Relaxed structures: Fm-3m Ag(100) on Fm-3m CaSe(100)

2 cells of Ag(100) on 1 of CaSe(100), with [010] along [011]; the film is strained by +2.5% and +2.5% in the plane and −3.5% along its normal. The learned potential PET-MAD placed the film on the substrate, for up to three pairs of terminations. DFT then relaxed up to 6 Å on each side of the interface, with the rest of the substrate held and the rest of the film rigid, and the same atoms of each slab alone.

The interface (Ag12Ca7Se7), relaxed in r2SCAN+rVV10:
26
Lattice="4.1864 0 0 0 4.1864 0 0 0 43.2" pbc="T T F"
Se 2.094 2.092 6.503
Ca 0.001 4.185 6.615
Ca 2.094 2.093 9.468
Se 4.185 4.186 9.51
Ca 0 0 12.447
Se 2.093 2.093 12.447
Se 0 0 15.408
Ca 2.093 2.093 15.408
Ca 0 0 18.368
Se 2.093 2.093 18.368
Ca 2.09 2.09 21.324
Se 4.183 4.183 21.316
Ca 4.151 4.153 24.233
Se 2.079 2.08 24.309
Ag 3.68 1.611 26.965
Ag 1.58 3.711 26.97
Ag 1.579 1.609 28.932
Ag 3.684 3.714 28.886
Ag 3.669 1.615 30.863
Ag 1.586 3.699 30.863
Ag 1.575 1.604 32.844
Ag 3.668 3.697 32.844
Ag 3.665 1.603 34.823
Ag 1.572 3.696 34.823
Ag 1.571 1.604 36.751
Ag 3.664 3.698 36.751

The strained slab of Fm-3m Ag(100) alone (Ag12), relaxed in r2SCAN+rVV10:
12
Lattice="4.1864 0 0 0 4.1864 0 0 0 23.04" pbc="T T F"
Ag 3.666 1.593 6.643
Ag 1.573 3.687 6.643
Ag 1.573 1.593 8.578
Ag 3.666 3.686 8.578
Ag 3.667 1.593 10.522
Ag 1.574 3.686 10.522
Ag 1.575 1.593 12.503
Ag 3.668 3.686 12.503
Ag 3.664 1.591 14.482
Ag 1.571 3.685 14.482
Ag 1.57 1.593 16.41
Ag 3.663 3.686 16.41
